Relaxed structures from a DFT study of interstitial H near the interface of amorphous SiO2 on amorphous InGaZnO4 (model 2)

They can include metastable forms and reference structures, such as a clean host or a free molecule. Learned potentials proposed many of the starting structures, and made any amorphous part.

A periodic cell (Ga20HIn20O150Si35Zn20, charge +1), relaxed in HSE06:
246
Lattice="11 0 0 0 11 0 0 0 26.7144" pbc="T T T"
O 4.763 3.187 0.002
In 8.399 5.732 0.069
In 0.028 9.071 0.055
O 3.556 9.089 0.095
Zn 9.048 1.187 0.217
O 6.992 1.454 0.181
Zn 10.767 3.536 0.62
O 7.246 3.949 0.577
O 6.747 6.9 0.721
Zn 5.91 0.118 0.913
O 6.853 9.464 0.91
O 9.783 10.585 0.985
Ga 2.587 10.543 1.079
Zn 2.731 7.597 1.212
O 9.82 7.889 1.332
Zn 2.392 2.591 1.74
O 4.028 6.292 1.717
O 4.272 0.033 1.789
O 9.566 2.428 1.773
O 1.516 9.196 1.807
O 1.047 4.094 2.035
O 1.678 0.873 2.138
O 9.117 5.369 2.066
Zn 10.78 6.587 2.323
In 8.557 9.276 2.259
Zn 10.607 0.773 2.428
In 7.971 3.474 2.611
In 5.804 6.684 2.585
O 3.532 3.355 3.037
O 1.558 6.857 2.954
In 2.915 5.294 3.193
O 6.678 2.079 3.425
O 7.529 7.689 3.44
Ga 4.633 10.298 3.47
O 9 10.853 3.55
Ga 1.702 8.614 3.622
O 6.836 5.124 3.659
O 3.601 8.791 3.723
In 0.151 3.632 3.835
Ga 8.568 6.039 3.806
O 6.429 10.248 3.78
Zn 4.879 2.44 4.034
Zn 1.991 0.81 4.191
O 0.256 1.661 4.254
Ga 7.443 0.718 4.43
O 9.234 4.097 4.39
O 4.524 6.298 4.419
O 10.139 6.774 4.403
O 3.925 0.657 4.492
O 1.003 10.022 4.621
Zn 10.157 0.144 5.148
O 1.611 4.672 5.104
Zn 6.964 8.739 5.105
Ga 5.818 5.207 5.339
Ga 3.797 7.764 5.433
O 4.649 3.708 5.624
O 1.866 7.801 5.568
O 8.695 1.397 5.671
O 5.082 9.074 5.97
Ga 2.856 3.64 6.103
In 0.289 6.38 6.106
O 6.748 6.82 6.142
O 8.379 9.604 6.127
O 6.222 1.011 6.284
O 2.51 1.825 6.318
In 9.101 3.32 6.422
O 7.107 4.296 6.42
In 4.351 0.14 6.526
Ga 1.19 9.482 6.461
O 0.069 10.963 6.919
O 9.612 5.378 7.049
O 4.085 6.716 7.007
Zn 7.921 0.454 7.296
Zn 6.223 2.749 7.275
O -0.001 3.014 7.306
Ga 7.836 5.874 7.3
O 2.763 9.935 7.301
Ga 0.991 1.465 7.35
Zn 5.639 7.83 7.472
O 10.966 8.351 7.498
Ga 9.17 8.904 7.577
O 2.799 4.158 7.894
O 8.1 2.364 8.142
O 1.197 6.187 8.167
Ga 3.088 6.043 8.334
Zn 0.776 4.291 8.484
O 8.391 7.467 8.45
O 4.497 0.633 8.651
O 8.482 10.185 8.788
Zn 3.42 2.533 8.915
O 1.732 1.493 9.045
O 5.427 3.074 9.027
O 7.196 5.38 9.015
O 5.512 8.753 9.084
In 3.635 9.747 9.189
Ga 0.739 7.797 9.269
O 2.679 7.789 9.606
Ga 8.639 2.744 9.835
O 4.226 5.748 9.783
Ga 8.771 6.139 9.823
Ga 5.725 4.676 9.866
Zn 9.96 10.611 10.028
O 10.006 1.554 10.107
O 0.546 9.493 10.13
In 7.225 8.96 10.187
O 9.347 4.409 10.329
O 10.534 6.889 10.415
In 5.286 1.339 10.503
Ga 0.736 2.038 10.462
O 1.173 3.895 10.468
O 3.736 2.693 10.971
O 7.394 2.087 11.11
Ga 3.769 7.07 11.102
O 3.532 10.632 11.09
O 8.033 7.153 11.212
O 6.184 10.556 11.294
Zn 10.878 5.043 11.405
O 8.85 9.73 11.514
Ga 2.77 4.016 11.704
O 6.069 4.73 11.677
O 5.386 7.768 11.83
In 1.625 10.102 11.824
O 0.818 1.022 11.958
O 3.083 5.75 12.241
In 7.757 0.388 12.345
In 9.743 7.895 12.334
O 2.815 8.379 12.358
In 4.635 9.591 12.572
Zn 6.806 3.301 12.704
In 6.788 6.352 12.709
O 0.023 6.094 13.017
O 1.728 3.584 13.115
Zn 1.78 6.998 13.197
O 0.245 8.995 13.344
O 6.074 1.683 13.376
O 7.953 4.466 13.786
H 4.419 5.927 13.811
In 1.009 1.768 13.877
O 8.261 7.358 13.885
O 10.241 3.085 14.044
O 1.919 10.829 14.002
O 8.33 0.105 14.196
O 5.235 6.2 14.273
O 5.069 10.487 14.295
In 0.737 4.707 14.59
Si 0.801 9.854 14.63
Si 5.302 1.025 14.656
Si 8.98 3.75 14.802
O 3.884 1.826 14.907
O 1.825 6.412 15.188
O 10.71 10.912 15.221
Si 8.026 7.787 15.436
O 3.777 8.076 15.429
O 6.438 8.119 15.548
Si 9.119 10.605 15.46
O 1.571 2.974 15.583
Si 5.119 7.218 15.602
O 9.001 9.018 15.732
O 8.18 2.784 15.787
O 9.861 4.823 15.825
O 1.303 8.904 15.815
Si 3.106 2.687 16.032
O 6.13 1.198 16.055
Si 2.321 7.686 16.07
O 3.928 4.069 16.236
O 8.296 6.669 16.565
Si 7.553 1.597 16.693
O 8.591 0.366 16.765
O 5.046 6.326 16.916
Si 9.312 5.597 17.204
O 2.954 1.878 17.406
Si 4.693 4.837 17.429
O 2.517 7.494 17.638
O 6.074 4.162 17.817
O 8.603 4.526 18.142
O 10.457 6.298 18.092
O 7.479 2.105 18.22
O 0.659 0.799 18.36
Si 7.346 3.648 18.649
Si 1.964 1.762 18.664
O 3.744 4.846 18.71
O 1.411 3.189 19.188
Si 2.548 7.92 19.203
O 9.885 9.767 19.264
O 2.967 9.454 19.433
Si 10.834 0.069 19.562
Si 10.815 6.568 19.681
O 2.922 1.081 19.775
O 1.09 7.54 19.753
O 3.611 7.061 20.034
O 7.236 3.797 20.229
Si 3.792 5.477 20.202
O 9.893 1.144 20.341
O 0.095 5.13 20.382
O 9.664 7.429 20.436
Si 2.583 10.658 20.455
Si 1.237 3.984 20.593
Si 9.294 9 20.61
O 0.987 10.596 20.607
O 5.205 5.301 20.892
O 2.602 4.754 21.004
O 7.709 9.072 20.967
Si 6.435 4.454 21.465
O 0.963 2.868 21.731
Si 9.402 0.602 21.797
O 9.844 9.994 21.824
O 7.786 0.552 21.916
O 3.255 10.619 21.891
Si 7.258 10.028 22.231
O 5.826 3.244 22.325
O 7.363 5.461 22.274
O 5.67 9.9 22.304
O 10.064 1.525 22.934
Si 4.414 10.625 22.993
Si 0.483 2.283 23.156
O 9.655 5.019 23.4
O 8.828 7.415 23.362
O 4.896 1.082 23.482
Si 8.287 5.89 23.521
Si 5.3 2.619 23.686
O 7.867 9.737 23.711
O 1.407 1.249 24.018
O 3.947 3.36 24.23
O 0.503 3.505 24.192
O 0.977 6.019 24.297
O 3.856 9.845 24.276
Si 8.899 8.672 24.38
Si 10.809 4.912 24.495
O 6.457 2.837 24.806
O 3.282 7.31 24.823
O 10.333 9.177 24.838
O 7.578 5.635 24.917
Si 4.035 8.655 25.338
Si 2.089 6.381 25.41
O 5.626 8.372 25.449
Si 1.222 1.296 25.644
Si 3.471 3.537 25.755
O 8.204 8.179 25.788
O 10.256 4.917 26.039
O 2.766 4.969 25.96
O 10.807 1.866 26.176
O 2.389 2.38 26.274
O 1.552 10.84 26.257
Si 6.369 2.91 26.423
Si 6.784 8.249 26.538
O 1.348 7.179 26.6

A periodic cell (Ga20In20O150Si35Zn20), relaxed in r2SCAN:
245
Lattice="11 0 0 0 11 0 0 0 26.7144" pbc="T T T"
O 4.77 3.199 0.008
In 0.011 9.048 0.05
In 8.461 5.837 0.129
O 3.529 9.069 0.121
Zn 9.053 1.178 0.245
O 7.015 1.494 0.197
Zn 10.765 3.526 0.625
O 7.254 4.003 0.586
O 6.729 6.944 0.731
O 6.818 9.514 0.909
Zn 5.922 0.204 0.992
O 9.767 10.555 0.997
Ga 2.566 10.523 1.091
Zn 2.698 7.573 1.23
O 9.742 7.805 1.265
Zn 2.387 2.544 1.746
O 3.992 6.248 1.678
O 4.253 0.044 1.791
O 9.581 2.418 1.801
O 1.46 9.18 1.804
O 1.062 4.071 2.03
O 9.131 5.341 2.109
O 1.652 0.843 2.155
In 8.511 9.249 2.264
Zn 10.742 6.589 2.355
Zn 10.593 0.732 2.46
In 7.941 3.456 2.605
In 5.766 6.658 2.577
O 1.529 6.843 2.937
O 3.558 3.321 2.998
In 2.874 5.248 3.174
O 6.651 2.024 3.39
O 7.511 7.659 3.446
Ga 4.615 10.267 3.463
Ga 1.659 8.6 3.626
O 8.982 10.83 3.553
O 6.804 5.092 3.657
O 3.569 8.762 3.678
In 0.106 3.605 3.815
Ga 8.541 6.005 3.847
O 6.42 10.213 3.753
Zn 4.867 2.409 4.035
Zn 1.971 0.813 4.24
O 0.22 1.633 4.265
O 9.194 4.085 4.407
O 4.498 6.27 4.39
O 10.115 6.783 4.406
O 3.912 0.633 4.483
Ga 7.408 0.691 4.457
O 0.967 10.014 4.622
O 1.593 4.648 5.08
Zn 6.948 8.707 5.108
Zn 10.122 0.093 5.162
Ga 5.778 5.182 5.347
Ga 3.769 7.738 5.403
O 1.841 7.783 5.545
O 4.614 3.667 5.616
O 8.685 1.369 5.676
O 5.06 9.046 5.924
Ga 2.816 3.606 6.103
In 0.265 6.36 6.121
O 6.73 6.799 6.139
O 8.372 9.569 6.114
O 6.223 0.981 6.248
O 2.456 1.785 6.281
In 9.081 3.296 6.437
O 7.071 4.272 6.418
In 4.342 0.106 6.517
Ga 1.149 9.456 6.467
O 0.025 10.932 6.932
O 9.589 5.354 7.042
O 4.069 6.665 6.952
Zn 7.916 0.431 7.324
Zn 6.197 2.718 7.269
O 10.989 2.995 7.31
Ga 7.814 5.854 7.321
O 2.736 9.91 7.272
Ga 0.958 1.431 7.364
Zn 5.603 7.803 7.457
O 10.929 8.31 7.487
Ga 9.123 8.871 7.601
O 2.773 4.119 7.894
O 8.073 2.334 8.136
O 1.181 6.151 8.161
Ga 3.08 6.014 8.309
Zn 0.73 4.269 8.52
O 8.353 7.429 8.48
O 4.473 0.639 8.616
O 8.432 10.155 8.794
Zn 3.4 2.498 8.908
O 1.722 1.427 9.046
O 5.404 3.057 9.005
O 7.246 5.28 9.024
O 5.497 8.811 9.001
In 3.592 9.759 9.183
Ga 0.725 7.771 9.273
O 2.667 7.789 9.543
O 4.314 5.804 9.681
Ga 8.636 2.726 9.829
Ga 5.732 4.649 9.865
Ga 8.773 6.092 9.868
Zn 9.906 10.549 10.043
O 9.981 1.493 10.059
O 0.533 9.485 10.095
O 9.404 4.364 10.321
In 7.135 8.863 10.26
O 10.533 6.861 10.421
In 5.289 1.328 10.499
Ga 0.701 1.982 10.457
O 1.138 3.827 10.459
O 3.71 2.656 10.942
Ga 3.777 7.075 11.03
O 7.384 2.084 11.09
O 3.517 10.644 11.085
O 8.024 7.064 11.272
O 6.164 10.55 11.299
Zn 10.921 5.04 11.43
O 8.814 9.673 11.529
Ga 2.749 3.983 11.667
O 6.03 4.712 11.666
O 5.408 7.814 11.688
In 1.604 10.081 11.814
O 2.847 5.771 11.947
O 0.767 1 11.977
In 7.747 0.373 12.349
O 2.83 8.364 12.34
In 9.728 7.851 12.405
In 4.607 9.571 12.597
Zn 6.828 3.323 12.689
In 6.715 6.339 12.797
O 0.038 6.089 13.044
O 1.787 3.563 13.134
Zn 1.86 6.951 13.205
O 0.25 9.025 13.342
O 6.11 1.707 13.374
O 8.029 4.499 13.702
In 1.035 1.749 13.899
O 8.257 7.441 13.936
O 2.013 10.8 13.966
O 10.288 3.099 14.079
O 8.494 0.296 14.166
O 5.379 6.31 14.309
O 5.176 10.486 14.278
In 0.796 4.71 14.611
Si 0.874 9.856 14.619
Si 5.354 1.031 14.657
Si 9.012 3.807 14.776
O 3.92 1.795 14.924
O 1.893 6.422 15.185
O 10.837 10.98 15.219
Si 9.225 10.718 15.438
Si 8.044 7.907 15.481
O 3.842 8.148 15.451
O 1.616 2.972 15.611
Si 5.213 7.264 15.567
O 6.487 8.273 15.718
O 9.059 9.138 15.711
O 8.15 2.905 15.778
O 9.886 4.883 15.813
O 1.342 8.904 15.813
Si 3.163 2.692 16.04
O 6.197 1.201 16.052
Si 2.403 7.707 16.061
O 4.004 4.059 16.23
O 8.383 6.787 16.605
O 8.715 0.502 16.743
Si 7.605 1.675 16.679
O 5.046 6.394 16.927
Si 9.357 5.661 17.198
O 3.003 1.885 17.423
Si 4.719 4.901 17.408
O 2.527 7.516 17.648
O 6.089 4.243 17.888
O 8.636 4.597 18.147
O 10.533 6.314 18.096
O 7.513 2.171 18.212
O 0.681 0.803 18.349
Si 1.985 1.776 18.657
Si 7.385 3.712 18.661
O 3.721 4.874 18.67
O 1.407 3.198 19.178
Si 2.576 7.935 19.208
O 9.888 9.775 19.259
Si 10.843 0.079 19.547
O 2.995 9.472 19.462
Si 10.851 6.586 19.689
O 2.922 1.106 19.797
O 1.119 7.568 19.792
O 3.636 7.069 20.045
Si 3.808 5.476 20.168
O 9.899 1.156 20.328
O 7.316 3.819 20.258
O 0.118 5.146 20.406
O 9.677 7.434 20.438
Si 2.586 10.678 20.47
Si 1.256 3.99 20.59
Si 9.296 9.005 20.606
O 0.986 10.605 20.608
O 5.231 5.276 20.841
O 2.633 4.744 20.996
O 7.706 9.075 20.966
Si 6.449 4.448 21.466
O 0.979 2.868 21.729
Si 9.398 0.614 21.783
O 9.841 10.003 21.824
O 7.777 0.566 21.893
O 3.24 10.663 21.92
Si 7.244 10.042 22.218
O 5.82 3.23 22.313
O 7.316 5.463 22.339
O 5.653 9.909 22.307
O 10.059 1.534 22.927
Si 4.404 10.639 23.017
Si 0.486 2.281 23.151
O 9.637 5.017 23.415
O 8.811 7.428 23.369
O 4.917 1.082 23.529
Si 8.274 5.9 23.559
Si 5.309 2.631 23.696
O 7.855 9.764 23.702
O 1.403 1.239 24.018
O 3.947 3.366 24.237
O 0.503 3.501 24.194
O 0.965 6.021 24.291
O 3.824 9.853 24.292
Si 8.883 8.698 24.375
Si 10.803 4.906 24.502
O 6.473 2.879 24.808
O 3.265 7.308 24.834
O 10.329 9.193 24.823
O 7.604 5.671 24.981
Si 2.071 6.374 25.416
O 5.604 8.388 25.441
Si 4.009 8.66 25.353
Si 1.216 1.28 25.646
Si 3.467 3.531 25.767
O 8.179 8.239 25.79
O 2.739 4.956 25.966
O 10.271 4.911 26.056
O 10.799 1.853 26.182
O 2.392 2.357 26.278
O 1.54 10.819 26.257
Si 6.387 2.956 26.429
Si 6.755 8.293 26.542
O 1.319 7.17 26.604

A periodic cell (Ga40HIn40O300Si70Zn40, charge +1), relaxed in HSE06:
491
Lattice="11 11 0 -11 11 0 0 0 26.7144" pbc="T T T"
O 4.736 14.168 0.002
In -2.65 16.691 0.04
In -2.636 5.715 0.062
O -7.469 9.085 0.081
In -0.001 9.054 0.059
O 3.537 9.065 0.129
O -4.046 12.421 0.138
In 0.006 20.052 0.057
Zn -1.99 12.155 0.211
Zn 9.019 12.172 0.204
O 6.96 12.429 0.177
O -3.783 14.913 0.544
Zn -0.268 3.525 0.615
O -3.782 3.927 0.563
Zn -0.282 14.513 0.618
O -4.285 6.884 0.721
O 6.73 6.874 0.72
O -4.179 9.447 0.911
O 6.842 9.446 0.894
Zn -5.123 11.103 0.911
Zn 5.886 11.095 0.93
O -1.248 10.562 0.986
O 9.76 10.573 0.968
Ga -8.439 10.538 1.069
Ga 2.549 10.536 1.104
Zn 2.687 7.58 1.226
Zn 2.709 18.593 1.21
O -1.214 7.862 1.325
O -1.196 18.887 1.351
Zn 2.361 2.592 1.722
O 3.994 6.271 1.704
O 4.002 17.291 1.727
O -1.473 2.414 1.753
O 1.468 9.186 1.812
O -6.757 11.017 1.79
O 4.24 11.032 1.792
O -1.493 13.404 1.755
Zn 2.337 13.58 1.752
O 1.499 20.188 1.799
O 1.009 4.088 2.03
O 0.99 15.085 2.028
O -1.923 5.351 2.058
O -9.352 11.871 2.114
O -1.928 16.348 2.054
O 1.646 11.86 2.168
Zn -0.251 6.564 2.322
In -2.474 9.244 2.26
In 8.533 9.269 2.257
Zn -0.257 17.555 2.318
Zn -0.426 0.771 2.413
Zn -0.428 11.76 2.429
In -3.064 3.456 2.603
In -5.226 6.678 2.597
In 5.764 6.668 2.576
In -3.08 14.452 2.596
O 1.53 6.851 2.945
O 1.52 17.846 2.941
O -7.488 14.348 3.011
O 3.495 14.358 3.02
In 2.883 5.282 3.194
In 2.884 16.294 3.203
O 7.494 7.668 3.428
O -4.372 13.048 3.401
O 6.637 13.066 3.411
O -3.505 7.668 3.451
Ga -6.413 10.278 3.474
Ga 4.587 10.294 3.472
O -2.048 10.826 3.538
O 8.959 10.858 3.529
Ga 1.649 8.611 3.633
O -4.211 16.098 3.641
Ga 1.673 19.598 3.618
O -4.203 5.109 3.661
O -7.432 8.77 3.727
O 3.549 8.792 3.725
In 0.126 3.63 3.841
Ga -2.463 6.014 3.806
O -4.621 10.215 3.79
O 6.39 10.239 3.755
In 0.102 14.639 3.834
Ga -2.478 17.018 3.795
Zn -6.168 13.42 4.034
Zn 4.835 13.431 4.021
O 0.227 1.654 4.232
Zn -9.046 11.797 4.168
O 0.164 12.662 4.229
Zn 1.934 11.846 4.271
O -1.801 4.087 4.374
O 4.479 6.29 4.405
O -0.888 6.755 4.39
Ga -3.604 11.686 4.403
Ga 7.398 11.712 4.434
O -1.824 15.079 4.39
O 4.479 17.286 4.442
O -0.901 17.721 4.416
O -7.123 11.641 4.489
O 3.896 11.648 4.511
O 0.945 10.026 4.626
O 0.963 21.014 4.6
O 1.586 4.665 5.094
Zn -4.099 8.707 5.129
Zn 6.933 8.723 5.08
Zn -0.893 11.122 5.144
Zn 10.119 11.138 5.129
O 1.56 15.684 5.087
Ga -5.225 16.186 5.323
Ga 5.777 16.183 5.341
Ga 3.748 7.752 5.425
Ga -7.25 7.743 5.468
O 1.812 7.801 5.556
O 8.676 12.407 5.649
O -6.394 14.7 5.612
O 4.606 14.685 5.599
O 1.825 18.795 5.552
O -2.372 12.357 5.653
O 5.071 9.043 5.94
O -5.969 9.052 5.998
Ga 2.819 3.641 6.115
In 0.24 6.388 6.119
O 6.695 6.767 6.113
O -2.665 9.574 6.121
O 8.357 9.6 6.072
Ga 2.801 14.643 6.097
In 0.278 17.362 6.108
O -4.325 6.801 6.167
O 2.343 12.849 6.219
O -4.844 12 6.287
O 6.222 11.989 6.254
O -8.515 12.824 6.328
In -1.93 3.327 6.415
O -3.93 4.288 6.422
In -1.97 14.271 6.395
O -3.932 15.26 6.412
Ga 1.14 20.486 6.442
Ga 1.135 9.505 6.469
In -6.71 11.132 6.537
In 4.376 11.069 6.507
O -10.967 10.975 6.898
O 0.021 10.991 6.919
O -1.448 5.381 7.025
O 4.036 6.717 6.995
O -1.414 16.359 7.128
O 3.981 17.714 7.067
Ga 0.954 1.47 7.347
O -0.018 3.032 7.271
Ga -3.223 5.865 7.328
O -8.292 9.925 7.301
O 2.742 9.907 7.26
Zn -3.151 11.413 7.282
Zn 7.929 11.461 7.28
Zn -4.827 13.723 7.298
Zn 6.192 13.735 7.255
Ga -3.228 16.835 7.302
Ga 0.897 12.533 7.363
O -0.125 14.052 7.395
O -0.09 19.338 7.431
Zn -5.44 7.786 7.513
Zn 5.61 7.808 7.462
O -0.079 8.361 7.502
Ga -1.898 19.869 7.536
Ga -1.886 8.884 7.584
O 2.769 4.168 7.902
O 2.833 15.111 7.863
O -2.954 13.316 8.124
O 8.081 13.361 8.125
O 1.142 6.184 8.166
O 1.112 17.131 8.189
Ga 3.046 6.063 8.34
Ga 2.991 16.921 8.356
O -2.783 18.467 8.353
Zn 0.745 4.285 8.489
O -2.651 7.448 8.46
O 4.445 11.646 8.581
Zn 0.007 15.542 8.65
O 8.445 10.168 8.745
O -6.555 11.622 8.665
O -2.574 10.17 8.78
Zn 3.37 13.513 8.841
Zn -7.614 13.528 8.918
O -3.907 5.417 9.046
O 5.443 8.802 9.032
O -9.318 12.521 9.043
O 1.686 12.465 9.026
O 5.454 14.079 9.01
O -3.772 16.281 9.035
O -5.527 8.741 9.106
O -5.607 14.061 9.05
In -7.408 9.723 9.195
In 3.551 9.763 9.172
Ga 0.697 18.845 9.219
Ga 0.686 7.799 9.284
O 2.63 7.772 9.578
O 2.606 18.803 9.63
Ga -2.413 2.759 9.828
O 4.239 5.779 9.751
Ga -2.373 13.71 9.794
Ga -2.242 17.184 9.785
Ga -2.326 6.161 9.872
Ga -5.296 15.668 9.885
Ga 5.636 15.672 9.905
O 4.081 16.694 9.87
Zn -1.072 10.585 9.998
Zn 9.911 10.627 9.986
O 0.547 20.586 10.035
O -1.043 1.571 10.078
O 0.548 9.521 10.11
O -1.011 12.521 10.091
In -3.831 8.979 10.222
In 7.149 8.974 10.152
O -1.5 15.393 10.152
O -0.649 18.096 10.203
O -1.723 4.431 10.329
O -0.54 6.92 10.435
In 5.286 12.355 10.416
Ga 0.712 13.031 10.443
Ga 0.678 2.047 10.464
O 1.103 3.904 10.473
In -5.773 12.324 10.54
O 3.714 13.671 10.824
O 1.059 14.837 10.794
O -7.324 13.691 10.964
Ga 3.728 7.078 11.085
O -7.483 10.617 11.1
O 3.492 10.649 11.056
O -3.577 13.114 11.111
O 7.348 13.106 11.102
O -3.081 18.164 11.126
Ga 3.637 18.09 11.165
O -3.064 7.158 11.268
O -4.85 10.57 11.324
O 6.14 10.589 11.256
Zn -0.183 5.071 11.406
O -2.173 9.73 11.485
O 8.778 9.769 11.47
Ga 2.751 14.96 11.612
Ga 2.713 4.022 11.688
O -4.977 15.733 11.697
O 5.963 15.726 11.732
O 5.336 7.782 11.797
In -9.416 10.117 11.765
In 1.59 10.155 11.833
O -5.729 7.771 11.886
O 0.767 1.036 11.956
O 0.847 12.112 11.996
Zn -0.399 15.619 11.962
O 2.971 5.768 12.166
In -1.333 18.953 12.204
O 2.788 8.399 12.328
O 2.918 16.722 12.268
In -1.328 7.911 12.38
O -8.289 8.357 12.395
In -3.258 11.401 12.359
In 7.691 11.391 12.365
In 4.585 9.604 12.538
In -6.455 9.6 12.651
Zn -4.117 14.343 12.703
Zn 6.834 14.31 12.691
In -4.246 17.386 12.684
In -4.341 6.371 12.789
O -0.236 17.308 12.81
O -0.023 6.097 13.03
O 1.732 3.577 13.13
Zn 1.718 7.046 13.175
Zn 1.439 18.061 13.199
O 0.252 8.977 13.33
O -4.909 12.725 13.319
O 0.215 20.089 13.297
O 2.621 14.411 13.369
O 6.119 12.704 13.451
O -0.62 14.326 13.575
O -2.934 15.562 13.66
O -3.041 4.495 13.767
In 1.111 12.973 13.846
O -2.87 18.546 13.78
In 0.988 1.762 13.874
O -2.78 7.358 13.929
O -8.953 10.828 13.905
O 1.954 10.83 13.94
H 4.475 5.893 13.988
O -0.758 3.125 14.066
O -2.741 10.771 14.146
O 8.65 11.523 14.079
O 5.301 10.401 14.22
O 5.306 6.245 14.341
O -5.887 10.552 14.309
In 3.385 16.051 14.296
O -5.794 6.174 14.405
Si 0.908 20.887 14.543
In 0.745 4.72 14.587
Si 0.832 9.887 14.59
Si -5.648 12.096 14.638
Si -1.784 14.87 14.603
Si 5.452 11.917 14.713
Si -2.027 3.792 14.803
O -7.07 12.879 14.915
O -0.305 10.899 15.147
O 4.047 12.607 15.147
O 2.088 17.476 15.083
O 1.832 6.446 15.168
O 10.909 11.016 15.181
Si 9.288 10.823 15.34
Si -2.94 18.96 15.342
Si -1.861 10.506 15.427
O -2.498 13.617 15.367
Si -2.936 7.766 15.497
O 3.825 8.081 15.485
O 8.973 9.263 15.498
O 1.563 2.962 15.58
O -7.071 8.224 15.559
Si -5.809 7.228 15.671
Si 5.185 7.256 15.681
O -4.501 8.141 15.688
O 6.479 8.18 15.666
O 1.599 13.56 15.706
O 1.362 19.901 15.715
O -2.887 2.905 15.822
O -1.124 4.833 15.849
O -1.892 8.933 15.822
O 1.353 8.949 15.788
O -1.156 15.792 15.803
O -4.742 12.382 15.964
Si -7.894 13.72 16.017
Si 2.442 18.757 16.028
Si 2.337 7.711 16.061
O 6.35 11.989 16.07
Si 3.112 13.444 16.141
O 3.863 4.148 16.198
O 3.865 14.994 16.199
O -2.432 17.911 16.425
Si -3.24 12.694 16.479
O -2.717 6.621 16.611
O -2.393 11.339 16.683
O 8.878 11.546 16.711
Si 7.682 12.619 16.704
O -6.031 6.278 16.955
O 5.121 6.317 16.97
Si -1.633 16.679 17.076
Si -1.681 5.571 17.237
Si 4.654 4.836 17.424
O -8.017 12.927 17.407
Si 4.67 15.774 17.438
O 2.505 7.505 17.637
O 3.129 12.912 17.646
O 2.471 18.513 17.602
O -5.059 15.005 17.829
O 6.054 15.074 17.763
O -3.192 13.324 17.959
O -0.535 6.271 18.125
O -2.617 15.879 18.058
O -0.477 17.25 18.061
O -2.409 4.514 18.182
O 7.527 13.077 18.24
O 0.671 0.823 18.34
O 0.728 11.771 18.418
Si -3.641 14.746 18.541
Si 7.332 14.62 18.643
O 3.673 4.891 18.681
Si -9.018 12.776 18.653
O 3.736 15.749 18.723
Si 2 12.758 18.784
O 1.426 3.193 19.199
Si 2.551 7.923 19.201
O 1.391 14.178 19.246
Si 2.529 18.911 19.167
O -1.127 20.79 19.227
O -1.118 9.757 19.275
O -8.044 9.441 19.417
O 2.961 9.462 19.435
Si 10.829 11.087 19.528
Si -0.148 11.041 19.584
Si -0.193 17.556 19.641
Si -0.173 6.56 19.705
O 1.099 7.536 19.767
O -8.067 12.069 19.756
O 1.093 18.519 19.759
O 3.618 18.036 19.948
O 3.619 7.073 20.044
O 2.888 12.081 19.957
O -3.74 14.745 20.142
Si 3.797 5.483 20.181
O 7.167 14.782 20.215
Si 3.766 16.46 20.187
O -1.114 1.153 20.32
O 0.117 5.129 20.417
Si -8.428 10.649 20.43
O -1.084 12.125 20.358
O 0.054 16.135 20.401
O -1.348 18.439 20.373
O -1.328 7.419 20.457
Si 2.561 10.607 20.52
Si 1.263 3.985 20.606
Si -1.712 8.988 20.617
O -10.024 10.603 20.575
Si 1.2 15.003 20.626
Si -1.714 20.006 20.565
O 0.966 10.521 20.65
O 5.24 5.271 20.799
O 7.702 9.076 20.944
O 5.171 16.31 20.9
O 2.632 4.75 21.017
O -3.301 9.057 20.962
O 2.567 15.785 21.014
Si -4.543 15.406 21.381
Si 6.398 15.455 21.462
O 0.985 2.861 21.734
O -1.181 9.979 21.843
O 9.84 9.99 21.788
Si -1.607 11.59 21.804
Si 9.399 11.597 21.772
O 0.936 13.898 21.776
O -7.768 10.596 21.874
O -3.224 11.541 21.906
O 7.784 11.543 21.911
O 3.226 10.478 21.952
Si -3.755 10.017 22.22
Si 7.264 10.015 22.223
O -3.618 16.401 22.216
O -3.653 5.453 22.257
O -5.346 9.893 22.282
O 5.676 9.882 22.327
O -5.182 14.223 22.266
O 5.791 14.254 22.33
O -0.94 1.521 22.911
O -0.959 12.516 22.948
Si -6.605 10.614 22.969
Si 4.412 10.592 23.017
Si 0.476 2.276 23.147
Si 0.456 13.278 23.182
O -2.201 18.379 23.338
O -1.371 5.006 23.393
O -2.197 7.404 23.362
O -6.133 12.079 23.442
O 4.857 12.08 23.433
O -1.354 15.988 23.396
Si -2.738 5.878 23.514
Si -2.732 16.847 23.486
Si -5.717 13.615 23.636
O -3.164 9.724 23.708
O 7.882 9.714 23.699
Si 5.262 13.608 23.68
O -9.609 12.238 24.01
O 1.382 12.233 24.029
O 0.484 3.498 24.184
O 3.911 14.34 24.235
O -7.067 14.358 24.189
O 0.479 14.483 24.239
O 0.946 6.015 24.29
O -7.153 9.835 24.259
O 3.886 9.87 24.346
O 0.956 17.001 24.3
Si -2.131 8.662 24.38
Si -2.111 19.627 24.366
Si -0.216 4.902 24.489
Si -0.212 15.898 24.505
O 3.241 7.327 24.816
O -0.698 9.168 24.842
O -4.562 13.819 24.762
O 6.421 13.806 24.801
O 3.255 18.303 24.812
O -0.674 20.114 24.831
O -3.452 5.619 24.906
O -3.457 16.595 24.875
Si -6.988 8.647 25.326
Si 2.062 6.378 25.401
O -5.4 8.354 25.444
Si 4.017 8.644 25.369
Si 2.07 17.37 25.409
O 5.601 8.324 25.46
Si 1.2 1.288 25.635
Si 3.452 3.528 25.716
Si 1.198 12.279 25.655
O -2.828 8.164 25.785
Si 3.442 14.521 25.762
O -2.816 19.134 25.772
O 2.754 4.964 25.926
O -0.774 4.904 26.031
O -0.778 15.912 26.044
O 2.75 15.961 25.962
O -0.216 1.856 26.164
O 2.366 2.379 26.248
O -9.47 10.832 26.244
O -0.222 12.837 26.186
O 1.535 10.825 26.268
O 2.356 13.37 26.284
Si -4.658 13.88 26.38
Si 6.338 13.884 26.418
Si -4.247 8.232 26.539
Si 6.771 8.222 26.535
O 1.318 7.162 26.598
O 1.329 18.166 26.599
O -6.259 14.168 26.674
